Relaxed structures: P42/mnm MoO2(100) on C2/m Ni3Sn4(100)

8 cells of MoO2(100) on 5 of Ni3Sn4(100), with [001] along [001]; the film is strained by +2.8% and −3.9% in the plane and −0.6% along its normal. The learned potential PET-MAD placed the film on the substrate, for up to three pairs of terminations. DFT then relaxed up to 6 Å on each side of the interface, with the rest of the substrate held and the rest of the film rigid, and the same atoms of each slab alone.

The strained slab of P42/mnm MoO2(100) alone (40 Mo and 80 O atoms), relaxed in r2SCAN+rVV10:
120
Lattice="0 5.2005 0 -20.2031 0 0 0 0 25.6" pbc="T T F"
O -11.17 2.52 6.654
O -16.221 2.55 6.656
O -6.116 2.558 6.655
O -1.067 2.557 6.654
O -16.221 5.122 6.654
O -6.116 5.113 6.652
O -1.067 5.114 6.652
O -11.17 5.152 6.657
Mo -16.011 1.236 8.026
Mo -5.925 1.235 8.013
Mo -0.875 1.236 8.013
Mo -10.959 3.836 8.026
Mo -11.026 1.235 8.06
Mo -16.076 3.836 8.058
Mo -5.959 3.835 8.07
Mo -0.907 3.836 8.069
O -19.851 2.53 8.832
O -9.749 2.51 8.834
O -4.7 2.531 8.835
O -14.799 2.562 8.832
O -19.852 5.141 8.835
O -14.801 5.111 8.835
O -4.701 5.14 8.837
O -9.748 5.162 8.831
O -17.423 1.234 9.196
O -7.319 1.234 9.205
O -2.28 1.235 9.194
O -12.363 3.835 9.204
O -12.468 1.237 9.257
O -17.51 3.837 9.262
O -7.408 3.837 9.257
O -2.35 3.837 9.261
Mo -18.535 0.035 10.41
Mo -8.434 0.035 10.41
Mo -3.383 0.033 10.41
Mo -18.534 2.436 10.409
Mo -8.433 2.435 10.409
Mo -3.382 2.438 10.409
Mo -13.484 2.637 10.41
Mo -13.483 5.033 10.409
O -14.567 1.234 11.397
O -19.621 3.834 11.401
O -9.519 3.834 11.397
O -4.474 3.834 11.402
O -19.694 1.237 11.465
O -9.597 1.236 11.464
O -4.541 1.236 11.464
O -14.645 3.837 11.466
O -17.137 2.518 11.716
O -7.035 2.526 11.717
O -1.986 2.525 11.717
O -12.085 2.552 11.716
O -12.086 5.119 11.717
O -7.036 5.146 11.718
O -1.986 5.147 11.718
O -17.136 5.154 11.716
Mo -16.032 1.236 12.812
Mo -10.982 1.236 12.812
Mo -5.931 1.236 12.812
Mo -0.88 1.236 12.812
Mo -16.032 3.836 12.812
Mo -10.982 3.836 12.812
Mo -5.931 3.836 12.812
Mo -0.88 3.836 12.812
O -20.006 2.535 13.943
O -14.955 2.535 13.943
O -9.904 2.535 13.943
O -4.853 2.535 13.943
O -20.006 5.135 13.943
O -14.955 5.135 13.943
O -9.904 5.135 13.943
O -4.853 5.135 13.943
O -17.476 1.233 14.177
O -12.425 1.233 14.177
O -7.374 1.233 14.177
O -2.323 1.233 14.177
O -17.476 3.833 14.177
O -12.425 3.833 14.177
O -7.374 3.833 14.177
O -2.323 3.833 14.177
Mo -18.578 2.534 15.215
Mo -13.527 2.534 15.215
Mo -8.476 2.534 15.215
Mo -3.426 2.534 15.215
Mo -18.578 5.134 15.215
Mo -13.527 5.134 15.215
Mo -8.476 5.134 15.215
Mo -3.426 5.134 15.215
O -19.633 1.234 16.432
O -14.583 1.234 16.432
O -9.532 1.234 16.432
O -4.481 1.234 16.432
O -19.633 3.835 16.432
O -14.583 3.835 16.432
O -9.532 3.835 16.432
O -4.481 3.835 16.432
O -17.198 2.538 16.733
O -12.147 2.538 16.733
O -7.096 2.538 16.733
O -2.046 2.538 16.733
O -17.198 5.138 16.733
O -12.147 5.138 16.733
O -7.096 5.138 16.733
O -2.046 5.138 16.733
Mo -16.008 1.237 17.612
Mo -10.957 1.237 17.612
Mo -5.907 1.237 17.612
Mo -0.856 1.237 17.612
Mo -16.008 3.837 17.612
Mo -10.957 3.837 17.612
Mo -5.907 3.837 17.612
Mo -0.856 3.837 17.612
O -15.866 2.537 18.997
O -10.815 2.537 18.997
O -5.764 2.537 18.997
O -0.713 2.537 18.997
O -15.866 5.137 18.997
O -10.815 5.137 18.997
O -5.764 5.137 18.997
O -0.713 5.137 18.997

The interface (40 Mo, 30 Ni, 80 O and 40 Sn atoms), relaxed in r2SCAN+rVV10:
190
Lattice="0 5.2005 0 -20.2031 0 0 0 0 38.4" pbc="T T F"
Sn -16.165 3.753 7.061
Sn -12.124 3.753 7.061
Sn -8.084 3.753 7.061
Sn -4.043 3.753 7.061
Sn -0.003 3.753 7.061
Ni -16.163 1.063 7.846
Ni -12.122 1.063 7.846
Ni -8.081 1.063 7.846
Ni -4.041 1.063 7.846
Ni 0 1.063 7.846
Ni -18.185 4.776 8.518
Ni -14.144 4.776 8.518
Ni -10.104 4.776 8.518
Ni -6.063 4.776 8.518
Ni -2.022 4.776 8.518
Sn -18.185 2.205 8.813
Sn -14.144 2.205 8.813
Sn -10.104 2.205 8.813
Sn -6.063 2.205 8.813
Sn -2.022 2.205 8.813
Sn -16.163 4.99 10.132
Sn -12.122 4.99 10.132
Sn -8.082 4.99 10.132
Sn -4.041 4.99 10.132
Sn -0.001 4.99 10.132
Ni -18.183 3.611 10.966
Ni -14.142 3.611 10.966
Ni -10.101 3.611 10.966
Ni -6.061 3.611 10.966
Ni -2.02 3.611 10.966
Sn -16.163 2.22 11.773
Sn -12.122 2.22 11.773
Sn -8.081 2.22 11.773
Sn -4.041 2.22 11.773
Sn 0 2.22 11.773
Sn -10.133 5.184 12.904
Sn -5.988 5.167 12.915
Sn -1.93 5.134 13.012
Sn -14.259 5.152 12.983
Sn -18.15 5.13 13.052
Ni -14.215 2.533 13.448
Ni -6.01 2.54 13.428
Ni -10.125 2.57 13.394
Ni -18.162 2.539 13.547
Ni -1.966 2.544 13.546
Ni -12.162 1.075 14.189
Ni -8.062 1.055 14.17
Ni -4.002 1.069 14.29
Ni -20.134 1.061 14.422
Ni -16.177 1.089 14.42
Sn -8.068 3.641 14.541
Sn -12.209 3.644 14.621
Sn -4.021 3.678 14.802
Sn -20.147 3.65 14.964
Sn -16.175 3.674 15.003
Sn -10.088 1.417 15.805
Sn -6.028 1.303 15.873
Sn -2.047 1.264 15.976
Sn -14.137 1.423 16.018
Sn -18.111 1.319 16.175
Ni -8.083 5.145 16.482
Ni -12.108 5.196 16.488
Ni -0.041 0.003 16.984
Ni -4.076 5.06 16.976
Sn -10.122 3.884 17.142
Ni -16.012 5.148 17.067
Sn -6.251 3.708 17.254
Sn -1.981 3.635 17.508
Sn -13.656 3.734 17.703
Sn -17.843 3.599 18.022
O -4.699 0.39 18.869
O -0.058 0.471 18.888
O -15.533 0.377 18.95
O -10.06 3.011 19.044
O -10.017 0.32 19.053
O -5.473 3.001 19.051
O -16.216 2.981 19.225
O -1.042 3.037 19.253
Mo -19.862 4.113 20.21
Mo -20.057 1.747 20.347
Mo -15.007 1.789 20.26
Mo -14.986 4.153 20.313
Mo -9.838 1.656 20.444
Mo -4.794 1.687 20.386
Mo -4.766 4.296 20.367
Mo -9.908 4.277 20.522
O -18.811 0.379 21.183
O -13.821 0.391 21.195
O -3.531 0.394 21.208
O -8.635 2.991 21.248
O -8.663 0.356 21.309
O -18.804 2.913 21.321
O -13.814 2.963 21.343
O -3.624 2.997 21.283
O -11.314 1.671 21.528
O -16.278 1.658 21.604
O -6.219 1.678 21.619
O -11.4 4.272 21.604
O -6.158 4.293 21.583
O -1.046 4.309 21.609
O -1.173 1.719 21.668
O -16.385 4.255 21.655
Mo -2.209 0.289 22.741
Mo -17.438 0.457 22.715
Mo -12.449 0.471 22.711
Mo -2.212 3.105 22.748
Mo -7.268 0.293 22.775
Mo -17.406 2.872 22.752
Mo -12.403 2.869 22.756
Mo -7.265 3.068 22.774
O -3.323 1.693 23.743
O -18.563 1.659 23.82
O -13.526 1.669 23.834
O -8.364 1.684 23.769
O -18.504 4.271 23.757
O -13.46 4.277 23.771
O -8.435 4.276 23.829
O -3.391 4.305 23.812
O -10.956 0.395 24.043
O -16.006 0.384 24.07
O -5.88 0.375 24.085
O -0.84 0.367 24.093
O -15.999 2.967 24.081
O -10.944 2.962 24.051
O -5.877 2.988 24.074
O -0.839 3.001 24.087
Mo -19.946 1.68 25.159
Mo -14.895 1.68 25.159
Mo -9.845 1.68 25.159
Mo -4.794 1.68 25.159
Mo -19.946 4.28 25.159
Mo -14.895 4.28 25.159
Mo -9.845 4.28 25.159
Mo -4.794 4.28 25.159
O -18.869 0.379 26.29
O -13.818 0.379 26.29
O -8.767 0.379 26.29
O -3.716 0.379 26.29
O -18.869 2.979 26.29
O -13.818 2.979 26.29
O -8.767 2.979 26.29
O -3.716 2.979 26.29
O -16.339 1.677 26.524
O -11.288 1.677 26.524
O -6.237 1.677 26.524
O -1.186 1.677 26.524
O -16.339 4.278 26.524
O -11.288 4.278 26.524
O -6.237 4.278 26.524
O -1.186 4.278 26.524
Mo -17.441 0.378 27.562
Mo -12.39 0.378 27.562
Mo -7.339 0.378 27.562
Mo -2.288 0.378 27.562
Mo -17.441 2.978 27.562
Mo -12.39 2.978 27.562
Mo -7.339 2.978 27.562
Mo -2.288 2.978 27.562
O -18.496 1.679 28.779
O -13.446 1.679 28.779
O -8.395 1.679 28.779
O -3.344 1.679 28.779
O -18.496 4.279 28.779
O -13.446 4.279 28.779
O -8.395 4.279 28.779
O -3.344 4.279 28.779
O -16.061 0.382 29.08
O -11.01 0.382 29.08
O -5.959 0.382 29.08
O -0.908 0.382 29.08
O -16.061 2.982 29.08
O -11.01 2.982 29.08
O -5.959 2.982 29.08
O -0.908 2.982 29.08
Mo -19.922 1.681 29.959
Mo -14.871 1.681 29.959
Mo -9.82 1.681 29.959
Mo -4.77 1.681 29.959
Mo -19.922 4.281 29.959
Mo -14.871 4.281 29.959
Mo -9.82 4.281 29.959
Mo -4.77 4.281 29.959
O -19.779 0.38 31.344
O -14.729 0.38 31.344
O -9.678 0.38 31.344
O -4.627 0.38 31.344
O -19.779 2.981 31.344
O -14.729 2.981 31.344
O -9.678 2.981 31.344
O -4.627 2.981 31.344

The interface (40 Mo, 30 Ni, 80 O and 40 Sn atoms), relaxed in r2SCAN+rVV10:
190
Lattice="0 5.2005 0 -20.2031 0 0 0 0 38.4" pbc="T T F"
Sn -18.184 3.26 7.014
Sn -14.144 3.26 7.014
Sn -10.103 3.26 7.014
Sn -6.062 3.26 7.014
Sn -2.022 3.26 7.014
Ni -16.164 2.052 7.93
Ni -12.124 2.052 7.93
Ni -8.083 2.052 7.93
Ni -4.043 2.052 7.93
Ni -0.002 2.052 7.93
Sn -18.183 0.588 8.595
Sn -14.142 0.588 8.595
Sn -10.102 0.588 8.595
Sn -6.061 0.588 8.595
Sn -2.021 0.588 8.595
Sn -16.163 3.597 9.81
Sn -12.123 3.597 9.81
Sn -8.082 3.597 9.81
Sn -4.042 3.597 9.81
Sn -0.001 3.597 9.81
Ni -16.164 0.982 10.355
Ni -12.124 0.982 10.355
Ni -8.083 0.982 10.355
Ni -4.043 0.982 10.355
Ni -0.002 0.982 10.355
Ni -18.183 4.711 11.124
Ni -14.143 4.711 11.124
Ni -10.102 4.711 11.124
Ni -6.062 4.711 11.124
Ni -2.021 4.711 11.124
Sn -18.186 2.104 11.639
Sn -14.145 2.104 11.639
Sn -10.105 2.104 11.639
Sn -6.064 2.104 11.639
Sn -2.023 2.104 11.639
Sn -20.191 4.963 12.794
Sn -16.15 4.989 12.81
Sn -8.091 5.043 12.813
Sn -4.055 4.951 12.783
Sn -12.124 5.052 12.816
Ni -2.025 3.62 13.643
Ni -10.115 3.679 13.634
Ni -18.143 3.63 13.694
Ni -14.111 3.639 13.664
Ni -6.111 3.639 13.666
Sn -20.156 2.142 14.401
Sn -4.114 2.122 14.368
Sn -16.103 2.179 14.454
Sn -8.18 2.249 14.485
Sn -12.078 2.27 14.484
Sn -2.024 5.197 15.696
Sn -14.044 5.08 15.772
Sn -10.119 5.067 15.83
Sn -18.059 5.175 15.827
Sn -6.239 5.16 15.773
Ni -2.041 2.525 15.939
Ni -18.127 2.527 16.044
Ni -6.179 2.512 16.026
Ni -14.106 2.486 16.055
Ni -10.126 2.538 16.126
Ni -12.099 1.052 16.845
Ni -20.176 0.979 16.931
Ni -4.121 0.976 16.914
Sn -4.09 3.557 17.018
Ni -8.223 1.047 17.055
Ni -15.908 0.917 17.161
Sn -0.045 3.54 17.152
Sn -16.147 3.49 17.354
Sn -7.983 3.564 17.614
Sn -12.041 3.547 17.749
O -4.236 0.946 18.949
O -19.821 0.981 18.87
O -9.126 1.041 18.886
O -14.874 0.93 18.98
O -4.457 3.575 19.043
O -20.077 3.571 19.205
O -15.645 3.553 19.335
O -10.561 3.571 19.302
Mo -9.338 2.327 20.33
Mo -14.305 2.385 20.277
Mo -14.388 4.772 20.334
Mo -9.215 4.787 20.254
Mo -19.381 2.144 20.401
Mo -4.168 2.235 20.429
Mo -19.307 4.998 20.362
Mo -4.231 4.883 20.457
O -13.149 0.95 21.162
O -8.123 0.966 21.241
O -18.181 3.531 21.222
O -2.994 0.933 21.299
O -18.086 0.977 21.349
O -8.162 3.527 21.323
O -13.121 3.591 21.291
O -3 3.582 21.266
O -5.65 2.251 21.512
O -15.588 2.262 21.636
O -10.7 2.252 21.643
O -10.588 4.878 21.578
O -5.721 4.857 21.573
O -0.471 4.855 21.611
O -0.565 2.223 21.656
O -15.692 4.831 21.687
Mo -11.756 0.869 22.703
Mo -6.745 1.052 22.738
Mo -16.79 3.464 22.738
Mo -11.73 3.672 22.726
Mo -1.608 0.854 22.787
Mo -16.744 1.057 22.771
Mo -6.711 3.457 22.758
Mo -1.606 3.647 22.767
O -12.815 2.258 23.745
O -2.696 2.249 23.767
O -17.927 2.251 23.826
O -7.845 2.256 23.839
O -2.768 4.842 23.838
O -17.857 4.852 23.764
O -12.895 4.866 23.806
O -7.77 4.854 23.781
O -5.275 0.968 24.041
O -5.263 3.536 24.047
O -10.333 0.938 24.071
O -0.216 0.938 24.091
O -15.365 0.966 24.104
O -15.386 3.538 24.089
O -10.324 3.572 24.071
O -0.212 3.566 24.078
Mo -19.327 2.254 25.16
Mo -14.276 2.254 25.16
Mo -9.225 2.254 25.16
Mo -4.174 2.254 25.16
Mo -19.327 4.854 25.16
Mo -14.276 4.854 25.16
Mo -9.225 4.854 25.16
Mo -4.174 4.854 25.16
O -18.249 0.953 26.292
O -13.198 0.953 26.292
O -8.148 0.953 26.292
O -3.097 0.953 26.292
O -18.249 3.553 26.292
O -13.198 3.553 26.292
O -8.148 3.553 26.292
O -3.097 3.553 26.292
O -15.719 2.252 26.526
O -10.668 2.252 26.526
O -5.618 2.252 26.526
O -0.567 2.252 26.526
O -15.719 4.852 26.526
O -10.668 4.852 26.526
O -5.618 4.852 26.526
O -0.567 4.852 26.526
Mo -16.821 0.952 27.564
Mo -11.771 0.952 27.564
Mo -6.72 0.952 27.564
Mo -1.669 0.952 27.564
Mo -16.821 3.552 27.564
Mo -11.771 3.552 27.564
Mo -6.72 3.552 27.564
Mo -1.669 3.552 27.564
O -17.877 2.253 28.781
O -12.826 2.253 28.781
O -7.775 2.253 28.781
O -2.725 2.253 28.781
O -17.877 4.853 28.781
O -12.826 4.853 28.781
O -7.775 4.853 28.781
O -2.725 4.853 28.781
O -15.441 0.956 29.081
O -10.39 0.956 29.081
O -5.34 0.956 29.081
O -0.289 0.956 29.081
O -15.441 3.556 29.081
O -10.39 3.556 29.081
O -5.34 3.556 29.081
O -0.289 3.556 29.081
Mo -19.302 2.255 29.961
Mo -14.252 2.255 29.961
Mo -9.201 2.255 29.961
Mo -4.15 2.255 29.961
Mo -19.302 4.855 29.961
Mo -14.252 4.855 29.961
Mo -9.201 4.855 29.961
Mo -4.15 4.855 29.961
O -19.16 0.955 31.345
O -14.109 0.955 31.345
O -9.059 0.955 31.345
O -4.008 0.955 31.345
O -19.16 3.555 31.345
O -14.109 3.555 31.345
O -9.059 3.555 31.345
O -4.008 3.555 31.345
